Relaxed structures: R-3m B(10-11) on P3121 AlPO4(0001)

2 cells of B(10-11) on 2 of AlPO4(0001), with [1-210] along [2-1-10]; the film is strained by −0.1% and −3.8% in the plane and +0.4% along its normal. The learned potential PET-MAD placed the film on the substrate, for up to three pairs of terminations. DFT then relaxed up to 6 Å on each side of the interface, with the rest of the substrate held and the rest of the film rigid, and the same atoms of each slab alone.

The interface (Al12B96O48P12), relaxed in r2SCAN+rVV10:
168
Lattice="-2.446 4.2365 0 -7.3379 -4.2365 0 0 0 50.4" pbc="T T F"
O -7.253 0.199 6.762
O -1.966 0.262 7.02
O -8.403 -1.627 8.144
O -3.708 -1.406 8.114
P -7.622 -0.267 8.085
Al -0.705 0.899 8.104
P -2.92 -0.179 8.175
O -6.313 -3.398 8.713
O -3.616 1.078 8.721
O -6.568 -0.412 9.209
O -1.594 -0.312 9.253
Al -6.031 -1.939 9.896
Al -3.649 2.307 9.94
O -4.549 -1.753 10.728
O -2.12 2.515 10.737
O -7.143 -2.448 11.169
O -4.676 1.803 11.241
P -6.07 1.966 11.821
P -1.183 1.973 11.808
O -6.548 0.618 12.343
O -1.656 0.618 12.343
O -8.492 -1.275 12.977
O -3.6 -1.275 12.977
Al -7.527 0 13.646
Al -2.635 0 13.646
O -6.046 -2.962 14.315
O -3.6 1.275 14.315
O -6.548 -0.618 14.948
O -1.656 -0.618 14.948
P -6.019 -1.952 15.46
P -3.573 2.284 15.46
O -4.599 -1.743 15.971
O -2.153 2.494 15.971
O -6.88 -2.48 16.604
O -4.434 1.756 16.604
Al -6.021 1.955 17.273
Al -1.129 1.955 17.273
O -6.642 0.482 17.942
O -1.75 0.481 17.942
O -8.421 -1.125 18.576
O -3.529 -1.125 18.576
P -7.529 0 19.087
P -2.638 0 19.087
O -5.975 -3.111 19.599
O -3.529 1.125 19.599
O -6.642 -0.482 20.232
O -1.75 -0.481 20.232
Al -6.021 -1.955 20.901
Al -3.575 2.282 20.901
O -4.434 -1.756 21.57
O -1.988 2.48 21.57
O -7.045 -2.494 22.204
O -4.599 1.743 22.204
P -8.457 -2.282 22.713
P -6.019 1.997 22.74
O -1.646 0.595 23.181
O -6.588 0.715 23.349
O -3.57 -1.169 23.841
O -8.469 -1.299 23.864
Al -2.566 0.061 24.532
Al -7.565 0.001 24.638
O -6.675 -3.42 25.128
O -3.276 1.47 25.288
O -6.471 -0.947 25.676
O -1.782 -0.603 25.943
P -6.236 -2.368 26.142
O -7.123 1.523 26.109
P -3.435 2.445 26.427
O -2.181 2.851 27.212
O -6.85 -2.618 27.525
O -4.398 1.693 27.507
Al -6.198 1.874 27.587
B -2.415 2.844 28.741
B -6.268 -2.155 28.809
B -4.786 -1.234 28.797
B -3.85 2.022 28.94
B -6.272 -0.41 29.336
B -1.451 -0.44 29.37
B -2.355 1.119 29.396
B -7.247 1.205 29.412
B -1.45 2.435 30.143
B -2.32 3.939 30.133
B -6.331 -3.176 30.24
B -7.176 -1.679 30.216
B -4.763 -0.287 30.243
B -3.909 -1.783 30.258
B -3.863 1.044 30.327
B -4.736 2.535 30.308
B -6.249 -0.484 31.125
B -1.328 -0.491 31.129
B -2.341 1.274 31.15
B -7.27 1.267 31.163
B -2.251 2.983 31.603
B -6.275 -2.147 31.701
B -4.749 -1.268 31.662
B -3.783 2.097 31.742
B -7.175 0.154 32.781
B -2.279 0.152 32.779
B -8.691 -0.725 32.878
B -3.805 -0.728 32.891
B -6.175 -3.25 33.381
B -7.181 -1.515 33.38
B -3.729 0.987 33.381
B -4.736 2.721 33.38
B -6.239 -0.303 34.225
B -1.348 -0.303 34.225
B -7.093 1.183 34.222
B -2.201 1.183 34.222
B -8.655 -1.694 34.322
B -3.763 -1.694 34.322
B -9.508 -0.216 34.319
B -4.616 -0.216 34.319
B -6.121 -3.239 35.164
B -7.129 -1.505 35.163
B -3.675 0.998 35.164
B -4.683 2.732 35.163
B -7.053 0.211 35.656
B -2.162 0.211 35.656
B -8.584 -0.661 35.763
B -3.692 -0.661 35.763
B -7.074 -2.628 36.816
B -4.628 1.609 36.816
B -6.156 0.737 36.923
B -1.264 0.737 36.923
B -8.532 -1.786 37.415
B -3.64 -1.786 37.415
B -9.539 -0.052 37.414
B -4.647 -0.052 37.414
B -6.151 -3.076 38.259
B -7.004 -1.59 38.256
B -3.705 1.161 38.259
B -4.558 2.647 38.256
B -6.121 -0.23 38.356
B -1.229 -0.23 38.356
B -6.974 1.248 38.353
B -2.082 1.248 38.353
B -8.478 -1.775 39.197
B -3.586 -1.775 39.197
B -9.486 -0.041 39.196
B -4.594 -0.041 39.196
B -6.952 -2.555 39.672
B -4.506 1.682 39.672
B -6.047 0.793 39.783
B -1.155 0.793 39.783
B -4.496 -1.138 40.813
B -2.05 3.099 40.813
B -6.019 -2.017 40.919
B -3.574 2.22 40.919
B -5.95 -0.31 41.393
B -1.058 -0.31 41.393
B -6.954 1.428 41.391
B -2.062 1.428 41.391
B -8.451 -1.596 42.248
B -3.559 -1.595 42.248
B -9.316 -0.098 42.248
B -4.425 -0.098 42.248
B -5.974 -2.998 42.341
B -6.846 -1.489 42.344
B -3.528 1.239 42.341
B -4.4 2.748 42.344
B -5.96 -0.19 43.201
B -1.068 -0.19 43.201
B -6.852 1.356 43.197
B -1.96 1.356 43.197
B -4.496 -1.139 43.581
B -2.05 3.097 43.581
B -5.871 -1.935 43.661
B -3.425 2.302 43.661

The strained slab of R-3m B(10-11) alone (B96), relaxed in r2SCAN+rVV10:
96
Lattice="-2.446 4.2365 0 -7.3379 -4.2365 0 0 0 28" pbc="T T F"
B -4.833 -1.331 6.601
B -2.387 2.905 6.601
B -6.2 -2.12 6.671
B -3.754 2.116 6.671
B -6.296 -0.399 7.062
B -1.404 -0.399 7.063
B -7.203 1.173 7.062
B -2.311 1.173 7.062
B -3.868 -1.783 7.924
B -4.742 -0.269 7.924
B -1.422 2.453 7.924
B -2.296 3.967 7.924
B -6.282 -3.167 7.992
B -7.147 -1.668 7.992
B -3.836 1.07 7.992
B -4.701 2.568 7.992
B -6.217 -0.46 8.873
B -1.325 -0.46 8.873
B -7.216 1.271 8.872
B -2.325 1.271 8.872
B -4.698 -1.253 9.348
B -2.252 2.983 9.348
B -6.216 -2.13 9.447
B -3.77 2.107 9.447
B -7.138 0.161 10.498
B -2.246 0.161 10.498
B -8.661 -0.718 10.604
B -3.769 -0.718 10.604
B -6.139 -3.24 11.094
B -7.146 -1.506 11.093
B -3.693 0.996 11.094
B -4.7 2.731 11.093
B -6.204 -0.293 11.938
B -1.312 -0.293 11.938
B -7.057 1.193 11.935
B -2.165 1.193 11.935
B -8.62 -1.684 12.035
B -3.728 -1.684 12.035
B -9.473 -0.206 12.032
B -4.581 -0.206 12.032
B -6.085 -3.229 12.876
B -7.093 -1.495 12.875
B -3.639 1.008 12.876
B -4.647 2.741 12.875
B -7.018 0.221 13.368
B -2.126 0.221 13.368
B -8.549 -0.652 13.476
B -3.657 -0.652 13.476
B -7.038 -2.618 14.528
B -4.592 1.619 14.528
B -6.12 0.746 14.636
B -1.228 0.746 14.636
B -8.497 -1.777 15.127
B -3.605 -1.777 15.127
B -9.504 -0.042 15.126
B -4.612 -0.042 15.126
B -6.115 -3.066 15.971
B -6.969 -1.58 15.969
B -3.67 1.17 15.971
B -4.523 2.656 15.969
B -6.086 -0.221 16.068
B -1.194 -0.221 16.068
B -6.938 1.257 16.066
B -2.046 1.257 16.066
B -8.443 -1.766 16.91
B -3.551 -1.766 16.91
B -9.451 -0.032 16.909
B -4.559 -0.032 16.909
B -6.916 -2.545 17.384
B -4.47 1.691 17.384
B -6.011 0.803 17.495
B -1.119 0.803 17.495
B -4.461 -1.128 18.525
B -2.014 3.108 18.525
B -5.984 -2.007 18.631
B -3.538 2.23 18.631
B -5.915 -0.301 19.106
B -1.023 -0.301 19.106
B -6.919 1.437 19.104
B -2.027 1.437 19.104
B -8.416 -1.586 19.96
B -3.524 -1.586 19.96
B -9.281 -0.089 19.96
B -4.389 -0.089 19.96
B -5.939 -2.988 20.053
B -6.81 -1.48 20.056
B -3.493 1.249 20.053
B -4.364 2.757 20.056
B -5.924 -0.181 20.913
B -1.032 -0.181 20.913
B -6.816 1.366 20.91
B -1.924 1.366 20.91
B -4.461 -1.13 21.293
B -2.015 3.107 21.293
B -5.836 -1.925 21.374
B -3.39 2.311 21.374
